Relaxed point defects in LaGeSe3 (P21/c)

Each is one defect in a periodic cell, named by the atoms that it adds and removes. Nearby atoms may have rearranged, and its site needn't be the most stable one. Unless it was free, the lattice is the bulk crystal's, which may come from another functional.

One interstitial La atom (Ge12La13Se36, charge +3), loosely relaxed in r2SCAN+rVV10:
61
Lattice="-6.9491 7.9566 -0.001 -7.343 0 -9.607 -6.5551 -7.9566 9.6051" pbc="T T T"
Se -9.773 2.43 -9.044
La -7.686 0.979 -7.114
Se -12.037 7.38 -7.083
La -10.318 4.777 -6.966
Se -13.18 3.796 -6.842
Ge -11.171 0.813 -5.448
Se -8.169 -1.544 -5.338
Se -9.518 2.509 -5.26
Se -11.69 -2.504 -4.332
Se -13.046 1.553 -4.265
Se -6.144 1.587 -4.217
Ge -10.039 -0.805 -4.143
Se -11.626 5.325 -4.074
Ge -10.07 7.088 -4.027
Se -14.969 4.168 -2.767
Se -7.978 4.134 -2.709
La -10.881 -4.766 -2.621
La -13.544 -0.976 -2.5
Se -16.144 0.569 -2.513
La -6.807 -0.98 -2.395
La -10.763 2.964 -2.289
Se -9.634 0.105 -2.039
Se -2.599 0.19 -2.011
Se -12.867 -6.514 -0.744
Ge -14.527 -4.714 -0.675
Ge -7.495 3.128 -0.661
Ge -14.388 3.223 -0.725
Se -11.453 -2.409 -0.563
Se -12.905 1.411 -0.601
Se -5.892 1.408 -0.621
Se -11.44 5.55 -0.538
La -17.368 0.005 0.009
Se -9.372 2.413 0.549
Se -7.976 -1.402 0.625
Se -7.917 6.545 0.599
Se -9.31 -5.337 0.652
Ge -13.253 -3.232 0.667
Ge -6.373 -3.121 0.665
Se -14.911 -1.43 0.75
Ge -6.424 4.74 0.723
Se -11.267 -0.178 2.011
Se -4.226 -0.096 2.052
La -10.048 4.998 2.304
La -10.022 -2.919 2.449
La -7.057 0.99 2.4
La -13.936 1.046 2.504
Se -12.845 -4.179 2.738
Se -5.887 -4.128 2.712
Ge -10.745 0.877 4.031
Se -9.185 2.635 4.087
Se -9.226 -5.448 4.153
Se -7.725 -1.585 4.211
Ge -10.805 -7.173 4.29
Se -14.748 -1.513 4.296
Ge -9.618 -0.783 5.311
Se -12.618 1.526 5.315
Se -11.2 -2.506 5.436
Se -7.595 -3.772 6.86
La -10.417 -5.031 7.144
La -13.431 -1.036 7.1
Se -11.126 -2.602 8.93

One interstitial La atom (Ge12La13Se36, charge +2, atomic moments summing to 0.6 μB), loosely relaxed in r2SCAN+rVV10:
61
Lattice="-6.9491 7.9566 -0.001 -7.343 0 -9.607 -6.5551 -7.9566 9.6051" pbc="T T T"
Se -9.789 2.448 -9.025
La -7.679 0.996 -7.148
Se -12.053 7.38 -7.076
La -10.299 4.801 -6.997
Se -13.174 3.788 -6.834
Ge -11.168 0.812 -5.451
Se -8.173 -1.531 -5.345
Se -9.519 2.513 -5.278
Se -11.69 -2.508 -4.318
Se -13.042 1.537 -4.258
Se -6.136 1.568 -4.187
Ge -10.041 -0.806 -4.142
Se -11.611 5.325 -4.079
Ge -10.048 7.088 -4.024
Se -14.976 4.175 -2.775
Se -7.984 4.126 -2.698
La -10.899 -4.79 -2.596
La -13.551 -0.996 -2.459
Se -16.124 0.571 -2.519
La -6.792 -0.986 -2.396
La -10.764 2.961 -2.303
Se -9.615 0.118 -2.048
Se -2.58 0.191 -2.009
Se -12.847 -6.618 -0.816
Ge -14.494 -4.744 -0.673
Ge -7.497 3.119 -0.655
Ge -14.393 3.234 -0.731
Se -11.434 -2.432 -0.58
Se -12.901 1.428 -0.606
Se -5.895 1.399 -0.61
Se -11.43 5.549 -0.543
La -17.365 0.007 0.009
Se -9.382 2.414 0.55
Se -9.326 -5.304 0.626
Se -7.972 -1.392 0.614
Se -7.92 6.53 0.605
Ge -13.286 -3.201 0.668
Ge -6.371 -3.112 0.657
Ge -6.42 4.728 0.729
Se -14.928 -1.323 0.818
Se -11.29 -0.178 2.011
Se -4.246 -0.109 2.059
La -10.049 5 2.312
La -10.047 -2.917 2.428
La -7.072 0.994 2.402
La -13.982 1.057 2.49
Se -12.792 -4.241 2.713
Se -5.883 -4.119 2.701
Ge -10.768 0.874 4.029
Se -9.202 2.635 4.087
Se -9.244 -5.441 4.156
Se -7.734 -1.566 4.185
Ge -10.806 -7.183 4.294
Se -14.727 -1.527 4.309
Ge -9.617 -0.773 5.31
Se -12.64 1.54 5.301
Se -11.185 -2.51 5.437
Se -7.645 -3.712 6.886
La -13.387 -1.045 7.115
La -10.389 -5.029 7.169
Se -11.11 -2.634 8.961

One interstitial Ge atom (Ge13La12Se36, charge +2), relaxed in r2SCAN+rVV10:
61
Lattice="-6.9491 7.9566 -0.001 -7.343 0 -9.607 -6.5551 -7.9566 9.6051" pbc="T T T"
Se -9.764 2.435 -9.06
La -7.623 0.998 -7.15
La -10.332 4.847 -7.043
Se -13.17 3.792 -6.868
Ge -11.181 0.805 -5.457
Se -8.155 -1.524 -5.348
Se -9.549 2.522 -5.327
Se -11.653 -2.531 -4.266
Se -13.059 1.535 -4.259
Se -6.127 1.581 -4.216
Ge -10.032 -0.801 -4.143
Se -11.628 5.357 -4.118
Ge -10.065 7.119 -4.059
Se -14.992 4.17 -2.732
Se -7.986 4.163 -2.718
La -10.876 -4.852 -2.524
La -13.583 -0.991 -2.478
La -6.791 -0.981 -2.399
Se -16.24 0.449 -2.392
La -10.773 2.979 -2.329
Se -9.601 0.14 -2.054
Se -2.612 0.189 -2.022
Se -12.81 -6.554 -0.661
Ge -14.467 -4.785 -0.685
Ge -14.443 3.172 -0.699
Ge -7.469 3.177 -0.668
Se -12.889 1.413 -0.622
Se -5.9 1.424 -0.621
Se -11.465 -2.418 -0.542
Se -11.47 5.514 -0.543
Ge -17.279 -0.07 -0.002
Se -9.361 -5.482 0.62
Se -7.975 -1.416 0.625
Se -9.346 2.455 0.553
Se -7.933 6.546 0.617
Ge -13.318 -3.2 0.656
Ge -6.4 -3.166 0.673
Se -14.984 -1.377 0.701
Ge -6.375 4.793 0.709
Se -11.276 -0.179 2.03
Se -4.272 -0.134 2.062
La -10.038 4.986 2.343
La -10.051 -2.956 2.412
Se -18.475 -0.453 2.376
La -7.084 0.988 2.405
La -13.993 1.027 2.469
Se -12.89 -4.127 2.742
Se -5.878 -4.148 2.724
Ge -10.761 0.848 4.063
Se -9.191 2.601 4.13
Ge -10.795 -7.149 4.246
Se -9.217 -5.415 4.164
Se -7.75 -1.585 4.206
Se -14.738 -1.504 4.294
Ge -9.636 -0.81 5.345
Se -12.634 1.526 5.327
Se -11.22 -2.535 5.434
Se -7.568 -3.799 6.863
La -13.385 -0.998 7.139
La -10.391 -4.996 7.181
Se -11.076 -2.469 8.965

One interstitial Ge atom (Ge13La12Se36, charge +4), loosely relaxed in r2SCAN+rVV10:
61
Lattice="-6.9491 7.9566 -0.001 -7.343 0 -9.607 -6.5551 -7.9566 9.6051" pbc="T T T"
Se -9.733 2.45 -9.064
La -7.543 0.931 -7.236
La -10.447 4.949 -7.244
Se -13.242 3.851 -6.861
Ge -11.163 0.901 -5.46
Se -8.094 -1.578 -5.41
Se -9.519 2.553 -5.414
Ge -10 -0.832 -4.3
Se -6.079 1.683 -4.27
Se -11.616 -2.517 -4.2
Se -13.02 1.604 -4.187
Se -11.591 5.201 -4.227
Ge -10.082 7.057 -4.172
Se -7.991 4.084 -2.716
La -11.033 -5.122 -2.569
La -6.201 -0.807 -2.637
Se -8.206 -3.495 -2.484
La -13.821 -0.959 -2.519
La -10.755 3.023 -2.293
Se -9.219 0.149 -2.202
Se -2.838 0.044 -2.048
Se -16.546 0.213 -2.043
Ge -9.326 -1.897 -1
Se -11.604 -2.596 -0.756
Ge -14.4 -4.81 -0.691
Se -12.87 -6.582 -0.621
Se -12.913 1.408 -0.639
Ge -14.548 3.072 -0.555
Ge -7.504 3.148 -0.63
Se -5.929 1.393 -0.533
Se -11.503 5.513 -0.49
Se -9.481 -5.531 0.62
Se -14.911 -1.413 0.594
Se -9.393 2.4 0.578
Se -8.01 6.517 0.584
Ge -6.345 -3.325 0.717
Ge -6.389 4.803 0.666
Ge -13.44 -3.192 0.834
Se -8.076 -1.573 1.001
Se -11.316 -0.322 2.067
Se -18.232 -0.185 2.074
Se -4.342 -0.175 2.135
La -10.013 4.943 2.387
La -14.091 0.927 2.465
La -7.065 1.131 2.496
Se -12.903 -4.182 2.834
Se -5.879 -4.212 2.794
La -10.072 -3.167 2.765
Ge -10.813 -7.187 4.14
Ge -10.794 0.735 4.084
Se -9.237 2.533 4.207
Se -9.125 -5.537 4.341
Se -14.743 -1.591 4.264
Se -7.777 -1.507 4.294
Se -12.714 1.42 5.291
Se -11.259 -2.581 5.534
Ge -9.687 -0.807 5.516
Se -7.514 -3.831 6.86
La -13.424 -1.036 7.224
La -10.362 -4.956 7.302
Se -11.069 -2.416 9.073

One interstitial Ge atom (Ge13La12Se36, charge -2), loosely relaxed in r2SCAN+rVV10:
61
Lattice="-6.9491 7.9566 -0.001 -7.343 0 -9.607 -6.5551 -7.9566 9.6051" pbc="T T T"
Se -9.691 2.491 -8.998
La -7.566 1.037 -7.228
La -10.306 4.879 -7.235
Se -13.181 3.802 -6.894
Ge -11.184 0.873 -5.489
Se -8.223 -1.502 -5.438
Se -9.542 2.573 -5.401
Se -11.738 -2.455 -4.319
Ge -10.062 -0.768 -4.191
Se -6.161 1.532 -4.21
Se -13.034 1.577 -4.223
Se -11.691 5.34 -4.144
Ge -10.093 7.066 -4.055
La -10.898 -4.867 -2.676
Se -8.057 4.201 -2.69
Se -15.048 4.401 -2.691
La -6.741 -0.955 -2.35
La -13.486 -0.916 -2.311
La -10.799 3.007 -2.346
Se -15.742 1.041 -2.244
Se -9.605 0.166 -2.102
Se -2.614 0.125 -2.026
Ge -14.547 -5.14 -1.194
Ge -14.563 2.959 -0.836
Se -19.277 1.203 -0.749
Ge -7.505 3.199 -0.661
Se -11.36 -2.606 -0.617
Se -5.925 1.457 -0.594
Se -12.689 1.484 -0.482
Se -11.521 5.474 -0.534
Ge -17.041 0.191 -0.116
Ge -13.363 -3.535 0.31
Ge -6.525 -3.304 0.579
Se -14.748 -1.514 0.64
Se -7.986 -1.43 0.64
Se -9.376 2.466 0.558
Se -7.937 6.572 0.597
Ge -6.381 4.81 0.686
Se -9.211 -5.498 0.931
Se -4.375 -0.13 2.082
Se -11.252 -0.221 2.182
Se -18.368 -0.354 2.321
La -10.14 4.984 2.342
La -7.209 0.995 2.44
Se -12.817 -4.268 2.504
La -10.048 -2.928 2.543
La -13.929 0.965 2.526
Se -5.951 -4.125 2.71
Se -9.299 2.578 4.088
Se -8.013 -1.318 4.222
Ge -10.796 -7.165 4.28
Se -9.196 -5.441 4.304
Se -14.797 -1.568 4.259
Ge -10.706 0.583 4.375
Se -11.469 -2.741 5.325
Se -12.779 1.539 5.312
Ge -9.713 -1.076 6.035
Se -7.99 -3.215 6.985
La -13.249 -0.963 7.122
La -10.38 -4.958 7.197
Se -11.046 -2.5 9.02

One interstitial Ge atom (Ge13La12Se36, charge -4), loosely relaxed in r2SCAN+rVV10:
61
Lattice="-6.9491 7.9566 -0.001 -7.343 0 -9.607 -6.5551 -7.9566 9.6051" pbc="T T T"
Se -9.859 2.618 -9.09
Se -12.351 7.05 -7.517
La -7.724 0.95 -7.386
La -10.41 4.911 -7.098
Se -13.199 3.616 -6.934
Se -8.224 -1.513 -5.467
Ge -11.158 0.882 -5.464
Se -9.476 2.563 -5.412
Ge -10.192 7.296 -4.381
Se -11.738 -2.367 -4.29
Ge -10.017 -0.747 -4.165
Se -5.904 1.364 -4.157
Se -13.009 1.588 -4.214
Se -11.623 5.337 -4.15
Se -7.996 4.091 -2.699
La -11.147 -4.726 -2.571
Se -8.185 -3.516 -2.625
La -6.613 -0.966 -2.37
La -13.866 -0.947 -2.372
La -10.745 2.978 -2.358
Se -2.667 0.1 -2.179
Se -15.964 1.17 -2.192
Se -9.439 0.21 -2.126
Ge -14.643 2.888 -0.862
Se -12.992 -6.466 -0.675
Se -11.572 -2.422 -0.66
Se -12.742 1.379 -0.574
Se -5.906 1.46 -0.572
Ge -7.36 3.339 -0.561
Se -11.509 5.4 -0.536
Ge -14.336 -4.411 -0.305
Ge -17.436 0.108 -0.091
Ge -6.513 -3.402 0.544
Se -8.182 6.483 0.454
Se -7.942 -1.502 0.634
Se -15.38 -1.199 0.568
Se -9.307 2.513 0.556
Ge -6.255 5.076 0.802
Se -9.283 -5.538 0.932
Ge -13.143 -2.805 1.224
Se -4.324 -0.138 2.1
Se -11.038 -0.209 2.214
La -7.239 0.949 2.39
La -10.103 4.943 2.359
La -13.942 0.865 2.46
Se -12.336 -4.798 2.56
La -9.838 -3.044 2.63
Se -5.868 -4.246 2.653
Ge -10.751 -6.885 3.659
Se -14.701 -1.611 4.218
Se -9.24 2.583 4.186
Se -7.737 -1.458 4.284
Se -8.886 -5.371 4.422
Ge -10.551 0.573 4.403
Se -11.34 -2.722 5.218
Se -12.626 1.381 5.298
Ge -9.575 -1.138 5.927
La -13.457 -1.063 7.05
La -10.343 -5.055 7.082
Se -7.413 -3.801 7.053
Se -11.175 -2.455 8.641

One interstitial Ge atom (Ge13La12Se36, charge +1, atomic moments summing to 0.6 μB), relaxed in r2SCAN+rVV10:
61
Lattice="-6.9491 7.9566 -0.001 -7.343 0 -9.607 -6.5551 -7.9566 9.6051" pbc="T T T"
Se -9.785 2.477 -9.044
La -7.637 1.015 -7.18
La -10.338 4.874 -7.098
Se -13.18 3.793 -6.863
Ge -11.175 0.808 -5.46
Se -8.159 -1.517 -5.353
Se -9.557 2.539 -5.346
Se -11.653 -2.533 -4.255
Se -13.053 1.519 -4.252
Se -6.107 1.559 -4.172
Ge -10.034 -0.802 -4.142
Se -11.616 5.36 -4.119
Ge -10.041 7.114 -4.071
Se -14.979 4.166 -2.743
Se -7.987 4.167 -2.713
La -10.877 -4.866 -2.498
La -13.584 -1.015 -2.429
La -6.777 -0.988 -2.397
Se -16.217 0.445 -2.394
La -10.769 2.976 -2.345
Se -9.582 0.152 -2.063
Se -2.58 0.186 -2.034
Se -12.753 -6.593 -0.653
Ge -14.434 -4.771 -0.675
Ge -14.437 3.178 -0.704
Ge -7.475 3.167 -0.668
Se -11.432 -2.466 -0.565
Se -12.877 1.424 -0.618
Se -5.903 1.417 -0.609
Se -11.461 5.508 -0.547
Ge -17.359 -0.002 -0.005
Se -9.363 -5.457 0.606
Se -7.967 -1.412 0.615
Se -9.356 2.449 0.552
Se -7.945 6.533 0.618
Ge -6.396 -3.163 0.673
Ge -13.331 -3.147 0.705
Se -15.058 -1.332 0.654
Ge -6.382 4.783 0.707
Se -11.299 -0.185 2.036
Se -4.283 -0.146 2.067
La -10.072 -2.964 2.393
Se -18.504 -0.439 2.387
La -14.037 1.002 2.442
La -7.09 0.992 2.404
La -10.046 4.982 2.35
Se -12.794 -4.249 2.732
Se -5.882 -4.163 2.716
Ge -10.782 0.844 4.071
Se -9.205 2.597 4.121
Se -9.217 -5.417 4.163
Se -7.762 -1.563 4.177
Ge -10.794 -7.153 4.253
Se -14.716 -1.526 4.285
Ge -9.632 -0.802 5.349
Se -12.655 1.532 5.325
Se -11.21 -2.537 5.44
Se -7.619 -3.724 6.881
La -10.359 -4.991 7.211
La -13.343 -0.992 7.164
Se -11.074 -2.491 8.987

One interstitial Ge atom (Ge13La12Se36, charge +3, atomic moments summing to 0.7 μB), loosely relaxed in r2SCAN+rVV10:
61
Lattice="-6.9491 7.9566 -0.001 -7.343 0 -9.607 -6.5551 -7.9566 9.6051" pbc="T T T"
Se -9.846 2.38 -9.057
La -10.483 4.94 -7.251
La -7.547 0.939 -7.225
Se -13.275 3.837 -6.862
Ge -11.179 0.873 -5.453
Se -8.106 -1.583 -5.418
Se -9.554 2.556 -5.427
Ge -9.97 -0.802 -4.265
Se -6.071 1.596 -4.271
Se -13.033 1.565 -4.177
Se -11.569 5.252 -4.249
Ge -10.049 7.092 -4.214
Se -11.568 -2.512 -4.096
Se -7.996 4.095 -2.718
Se -14.916 4.342 -2.616
La -13.827 -1.009 -2.46
La -6.177 -0.854 -2.529
La -10.939 -5.077 -2.445
La -10.758 3 -2.338
Se -9.132 0.22 -2.238
Se -2.838 0.071 -2.083
Se -16.56 0.184 -2.034
Ge -9.314 -1.959 -1.112
Se -12.925 -6.544 -0.614
Ge -14.522 -4.821 -0.648
Se -11.71 -2.596 -0.598
Se -12.866 1.359 -0.623
Ge -14.458 3.072 -0.616
Ge -7.526 3.153 -0.629
Se -5.924 1.423 -0.525
Se -11.427 5.463 -0.482
Se -9.437 -5.488 0.54
Se -14.992 -1.386 0.648
Se -9.394 2.392 0.591
Se -8.017 6.532 0.584
Ge -6.307 -3.331 0.717
Ge -6.414 4.804 0.666
Ge -13.544 -3.204 0.843
Se -7.962 -1.542 0.903
Se -18.254 -0.182 2.044
Se -11.293 -0.262 2.093
Se -4.384 -0.219 2.161
La -9.981 4.932 2.423
La -14.062 0.958 2.474
La -7.105 1.09 2.51
La -10.122 -3.094 2.622
Se -12.931 -4.193 2.839
Se -5.843 -4.2 2.806
Ge -10.79 -7.172 4.094
Ge -10.793 0.764 4.137
Se -9.156 -5.465 4.245
Se -14.691 -1.569 4.268
Se -7.796 -1.533 4.296
Se -9.222 2.54 4.251
Se -12.689 1.482 5.353
Se -11.281 -2.576 5.487
Ge -9.691 -0.826 5.516
Se -7.611 -3.827 6.898
La -13.413 -1.019 7.214
La -10.424 -4.959 7.261
Se -11.096 -2.432 9.058

One interstitial Ge atom (Ge13La12Se36, charge -1, atomic moments summing to 0.7 μB), loosely relaxed in r2SCAN+rVV10:
61
Lattice="-6.9491 7.9566 -0.001 -7.343 0 -9.607 -6.5551 -7.9566 9.6051" pbc="T T T"
Se -9.656 2.469 -9.056
La -7.548 1.018 -7.232
La -10.298 4.861 -7.201
Se -13.17 3.789 -6.887
Ge -11.195 0.834 -5.503
Se -8.21 -1.528 -5.402
Se -9.547 2.53 -5.412
Se -11.745 -2.49 -4.289
Ge -10.073 -0.794 -4.189
Se -6.147 1.54 -4.217
Se -13.039 1.562 -4.238
Se -11.66 5.352 -4.149
Ge -10.069 7.087 -4.042
Se -8.04 4.173 -2.708
Se -15.03 4.313 -2.715
La -10.898 -4.859 -2.606
La -6.768 -0.974 -2.379
La -10.798 3.004 -2.364
La -13.475 -0.887 -2.318
Se -15.852 0.927 -2.288
Se -9.622 0.162 -2.108
Se -2.6 0.14 -2.004
Ge -14.501 -4.96 -1.141
Ge -14.553 2.99 -0.797
Se -12.46 -6.729 -0.687
Ge -7.499 3.192 -0.666
Se -11.367 -2.551 -0.565
Se -5.931 1.436 -0.609
Se -11.522 5.468 -0.553
Se -12.726 1.48 -0.508
Ge -17.134 0.166 -0.098
Ge -13.366 -3.411 0.41
Se -9.377 2.462 0.546
Ge -6.506 -3.287 0.588
Se -7.988 -1.437 0.584
Se -7.952 6.544 0.617
Se -14.789 -1.429 0.678
Ge -6.38 4.798 0.697
Se -9.24 -5.524 0.897
Se -4.367 -0.152 2.059
Se -11.242 -0.19 2.187
Se -18.355 -0.372 2.347
La -10.127 4.965 2.343
La -7.199 0.993 2.39
La -10.081 -2.929 2.479
Se -12.882 -4.206 2.581
La -13.935 0.977 2.552
Se -5.925 -4.143 2.699
Se -7.927 -1.409 4.064
Se -9.272 2.567 4.121
Ge -10.771 -7.148 4.288
Se -9.185 -5.409 4.293
Se -14.773 -1.556 4.285
Ge -10.686 0.616 4.359
Se -11.421 -2.691 5.349
Se -12.718 1.51 5.361
Ge -9.574 -1.094 5.829
Se -8.092 -3.116 7.005
La -10.398 -4.981 7.205
La -13.293 -1.005 7.155
Se -11.041 -2.513 9.031

One interstitial Ge atom (Ge13La12Se36, charge -3, atomic moments summing to 0.6 μB), loosely relaxed in r2SCAN+rVV10:
61
Lattice="-6.9491 7.9566 -0.001 -7.343 0 -9.607 -6.5551 -7.9566 9.6051" pbc="T T T"
Se -9.833 2.56 -9.13
La -7.688 0.942 -7.4
Se -12.109 7.34 -7.42
La -10.434 4.943 -7.221
Se -13.26 3.747 -6.954
Se -8.208 -1.493 -5.469
Ge -11.138 0.905 -5.512
Se -9.49 2.607 -5.486
Ge -10.184 7.288 -4.372
Se -11.723 -2.336 -4.307
Se -13.027 1.602 -4.297
Ge -10.005 -0.711 -4.187
Se -11.646 5.37 -4.199
Se -5.957 1.432 -4.018
Se -8.056 4.091 -2.75
La -11.159 -4.71 -2.602
Se -8.214 -3.502 -2.625
La -6.642 -1 -2.366
La -13.832 -0.927 -2.372
La -10.815 2.981 -2.421
Se -2.636 0.087 -2.185
Se -15.923 1.212 -2.222
Se -9.47 0.221 -2.13
Ge -14.637 2.899 -0.867
Se -12.933 -6.498 -0.682
Ge -7.503 3.115 -0.705
Se -11.562 -2.434 -0.614
Se -12.725 1.406 -0.593
Se -5.911 1.396 -0.553
Se -11.513 5.387 -0.551
Ge -14.309 -4.471 -0.333
Ge -17.336 0.226 -0.089
Se -15.284 -1.18 0.526
Se -8.057 6.446 0.489
Ge -6.518 -3.389 0.555
Se -9.366 2.423 0.56
Ge -6.412 4.76 0.607
Se -7.954 -1.498 0.665
Se -9.276 -5.533 0.947
Ge -13.164 -2.872 1.216
Se -4.31 -0.15 2.067
Se -11.078 -0.228 2.234
La -7.207 0.938 2.424
La -10.095 4.935 2.356
La -13.93 0.891 2.461
Se -12.288 -4.843 2.621
Se -5.866 -4.228 2.663
La -9.869 -3.021 2.653
Ge -10.843 -6.816 3.852
Se -14.744 -1.598 4.192
Se -9.261 2.567 4.167
Se -7.777 -1.455 4.334
Se -8.879 -5.349 4.429
Ge -10.583 0.564 4.417
Se -11.357 -2.736 5.297
Se -12.653 1.379 5.303
Ge -9.609 -1.115 5.981
Se -7.359 -3.806 7.038
La -10.282 -5.042 7.147
La -13.424 -1.072 7.062
Se -11.167 -2.499 8.837

One interstitial Ge atom (Ge13La12Se36, charge -5, atomic moments summing to 0.6 μB), loosely relaxed in r2SCAN+rVV10:
61
Lattice="-6.9491 7.9566 -0.001 -7.343 0 -9.607 -6.5551 -7.9566 9.6051" pbc="T T T"
Se -9.867 2.614 -9.102
Se -12.344 7.053 -7.543
La -7.729 0.941 -7.385
La -10.41 4.918 -7.118
Se -13.19 3.61 -6.951
Se -8.245 -1.479 -5.51
Ge -11.165 0.889 -5.447
Se -9.494 2.572 -5.422
Ge -10.181 7.304 -4.38
Se -11.745 -2.339 -4.257
Ge -10.009 -0.738 -4.156
Se -5.913 1.336 -4.163
Se -13.019 1.581 -4.181
Se -11.603 5.342 -4.138
Se -8.02 4.098 -2.692
La -11.139 -4.722 -2.571
Se -8.317 -3.395 -2.6
La -6.625 -1.002 -2.347
La -13.858 -0.933 -2.348
Se -15.992 1.144 -2.262
La -10.776 2.962 -2.312
Se -2.649 0.144 -2.196
Se -9.415 0.233 -2.126
Ge -14.612 2.87 -0.905
Se -13.013 -6.489 -0.685
Se -11.532 -2.496 -0.58
Se -5.898 1.474 -0.581
Ge -7.346 3.345 -0.564
Se -12.66 1.269 -0.517
Se -11.498 5.393 -0.515
Ge -14.343 -4.467 -0.324
Ge -17.358 0.179 -0.134
Se -8.173 6.486 0.439
Ge -6.511 -3.425 0.581
Se -15.366 -1.177 0.558
Se -9.277 2.526 0.568
Se -7.901 -1.471 0.668
Ge -6.237 5.087 0.79
Se -9.247 -5.553 0.971
Ge -13.179 -2.876 1.217
Se -4.333 -0.129 2.116
Se -11.003 -0.177 2.227
La -13.894 0.887 2.433
La -7.256 0.948 2.415
La -10.088 4.95 2.362
Se -12.376 -4.825 2.564
La -9.908 -3.033 2.56
Se -5.794 -4.249 2.699
Ge -10.744 -6.889 3.653
Se -14.716 -1.589 4.201
Se -9.254 2.58 4.203
Se -7.775 -1.465 4.284
Se -8.913 -5.334 4.405
Ge -10.554 0.553 4.437
Se -11.412 -2.721 5.156
Se -12.633 1.375 5.308
Ge -9.604 -1.197 5.947
La -10.368 -5.022 7.034
La -13.456 -1.067 7.029
Se -7.383 -3.801 7.054
Se -11.166 -2.455 8.605

One interstitial Se atom (Ge12La12Se37, charge +2), loosely relaxed in r2SCAN+rVV10:
61
Lattice="-6.9491 7.9566 -0.001 -7.343 0 -9.607 -6.5551 -7.9566 9.6051" pbc="T T T"
Se -9.742 2.439 -9.083
La -7.715 1.023 -7.22
La -10.373 4.855 -7.197
Se -13.188 3.826 -6.85
Se -8.15 -1.484 -5.357
Ge -11.17 0.85 -5.441
Se -9.564 2.593 -5.382
Se -11.661 -2.469 -4.26
Se -13.046 1.558 -4.211
Se -6.079 1.589 -4.168
Se -11.672 5.408 -4.152
Ge -10.027 -0.761 -4.131
Ge -10.029 7.083 -4.061
Se -15.015 4.203 -2.751
Se -8.035 4.121 -2.7
La -10.962 -4.926 -2.643
La -13.724 -1 -2.438
La -6.789 -0.967 -2.375
La -10.834 2.986 -2.318
Se -16.445 0.286 -2.219
Se -9.598 0.185 -2.041
Se -2.57 0.161 -2.032
Se -12.844 -6.673 -0.671
Ge -14.373 -4.885 -0.707
Ge -14.56 3.27 -0.681
Se -11.363 -2.456 -0.564
Se -5.906 1.422 -0.586
Ge -7.503 3.158 -0.644
Se -13.119 1.424 -0.548
Se -11.532 5.485 -0.528
Se -9.887 -5.044 0.293
Ge -13.168 -3.348 0.648
Se -14.769 -1.609 0.633
Se -9.385 2.455 0.572
Se -7.949 6.507 0.639
Ge -6.445 -3.155 0.747
Se -7.977 -1.377 0.687
Ge -6.353 4.77 0.681
Se -16.541 0.559 0.909
Se -11.189 -0.165 1.975
Se -4.265 -0.119 2.085
Se -18.311 -0.207 2.283
La -7.062 1.021 2.435
La -10.059 4.988 2.377
La -10.019 -2.874 2.542
La -13.903 0.843 2.548
Se -12.745 -4.281 2.736
Se -5.896 -4.211 2.746
Se -9.111 -5.403 4.095
Ge -10.718 0.794 4.057
Se -9.196 2.593 4.148
Se -14.757 -1.635 4.263
Se -7.699 -1.549 4.268
Ge -10.705 -7.075 4.353
Se -12.645 1.396 5.307
Ge -9.608 -0.81 5.417
Se -11.194 -2.564 5.455
Se -7.498 -3.872 6.856
La -13.33 -1.084 7.203
La -10.356 -4.955 7.274
Se -11.017 -2.44 9.085

One interstitial Se atom (Ge12La12Se37, charge +4), relaxed in r2SCAN+rVV10:
61
Lattice="-6.9491 7.9566 -0.001 -7.343 0 -9.607 -6.5551 -7.9566 9.6051" pbc="T T T"
Se -9.808 2.42 -9.079
La -7.665 0.995 -7.18
La -10.364 4.804 -7.025
Se -13.224 3.828 -6.873
Ge -11.189 0.809 -5.47
Se -8.164 -1.535 -5.376
Se -9.525 2.498 -5.318
Se -11.659 -2.533 -4.285
Se -6.1 1.541 -4.26
Se -13.044 1.566 -4.254
Ge -10.027 -0.814 -4.152
Se -11.655 5.373 -4.159
Ge -10.053 7.089 -4.096
Se -7.954 4.162 -2.754
Se -14.965 4.126 -2.733
La -10.883 -4.843 -2.527
La -13.499 -0.974 -2.471
La -6.794 -0.999 -2.392
Se -16.256 0.412 -2.323
La -10.758 2.98 -2.346
Se -9.61 0.129 -2.064
Se -2.659 0.188 -2.058
Se -12.847 -6.498 -0.675
Ge -14.517 -4.768 -0.695
Ge -14.429 3.122 -0.705
Ge -7.43 3.176 -0.707
Se -12.858 1.389 -0.581
Se -5.879 1.42 -0.636
Se -11.519 5.483 -0.561
Se -11.424 -2.448 -0.526
Se -17.258 -0.06 0.005
Se -9.306 2.482 0.541
Se -9.374 -5.583 0.603
Se -8.008 -1.422 0.625
Se -7.978 6.56 0.574
Ge -13.278 -3.234 0.662
Ge -6.441 -3.166 0.696
Ge -6.394 4.839 0.703
Se -14.98 -1.437 0.815
Se -11.224 -0.163 2.058
Se -4.286 -0.128 2.053
Se -18.42 -0.403 2.295
La -10.052 4.977 2.336
La -10.046 -2.943 2.432
La -7.112 0.997 2.397
La -13.942 1.022 2.498
Se -5.901 -4.129 2.745
Se -12.878 -4.146 2.76
Ge -10.755 0.865 4.109
Ge -10.736 -7.108 4.21
Se -9.16 -5.383 4.185
Se -7.76 -1.548 4.242
Se -9.174 2.596 4.165
Se -14.721 -1.554 4.291
Se -12.651 1.548 5.336
Se -11.262 -2.545 5.436
Ge -9.672 -0.838 5.376
Se -7.614 -3.71 6.892
La -13.403 -0.966 7.148
La -10.397 -4.989 7.166
Se -11.051 -2.377 8.997
